Relaxed structures from a DFT study of a (101) superlattice of rutile TiO2 and HfO2; 1 and 1 cation planes in turn, stress-free

They can include metastable forms, forms that only their symmetry keeps from distorting, and reference structures, such as a clean host or a free molecule. Many lattices were held, and may come from another functional. Learned potentials proposed many of the starting structures, and made any amorphous part.

A crystal, started in the rutile structure (HfTiO4), loosely relaxed in PBEsol with the lattice free:
{"group": "P2_1", "cell": {"a": 5.604, "b": 4.74, "c": 5.633, "beta": 113.43}, "sites": [["Hf", "2a", 0.0017, 0.4982, 0.7514], ["O", "2a", 0.1621, 0.6778, 0.1135], ["O", "2a", 0.164, 0.8142, 0.6123], ["O", "2a", 0.3584, 0.1994, 0.4183], ["O", "2a", 0.3607, 0.2931, 0.9134], ["Ti", "2a", 0.4886, 0.0231, 0.7443]]}

A crystal, started in the rutile structure (HfTiO4), relaxed in PBEsol with the lattice free:
{"group": "Pc", "cell": {"a": 5.61, "b": 4.733, "c": 5.651, "beta": 113.52}, "sites": [["Hf", "2a", 0.5056, 0.2497, 0.9975], ["O", "2a", 0.1435, 0.4509, 0.8268], ["O", "2a", 0.3406, 0.0676, 0.634], ["O", "2a", 0.6675, 0.434, 0.3575], ["O", "2a", 0.8617, 0.0433, 0.1578], ["Ti", "2a", 0.0008, 0.2452, 0.5208]]}

A crystal, started in the rutile structure (HfTiO4), relaxed in r2SCAN+rVV10 with the lattice free:
{"group": "Pc", "cell": {"a": 5.605, "b": 4.725, "c": 5.64, "beta": 113.23}, "sites": [["Hf", "2a", 0.5053, 0.2497, 0.9977], ["O", "2a", 0.1433, 0.4515, 0.8279], ["O", "2a", 0.3413, 0.0684, 0.6342], ["O", "2a", 0.6669, 0.4332, 0.3581], ["O", "2a", 0.8619, 0.0435, 0.1579], ["Ti", "2a", 0.0011, 0.2462, 0.5186]]}

A crystal, started in the rutile structure (HfTiO4), relaxed in LDA with the lattice free:
{"group": "Pc", "cell": {"a": 5.56, "b": 4.696, "c": 5.591, "beta": 113.29}, "sites": [["Hf", "2a", 0.505, 0.2498, 0.998], ["O", "2a", 0.1423, 0.4521, 0.8282], ["O", "2a", 0.3409, 0.0692, 0.6334], ["O", "2a", 0.667, 0.4326, 0.3593], ["O", "2a", 0.8632, 0.0446, 0.1593], ["Ti", "2a", 0.0013, 0.2465, 0.5162]]}
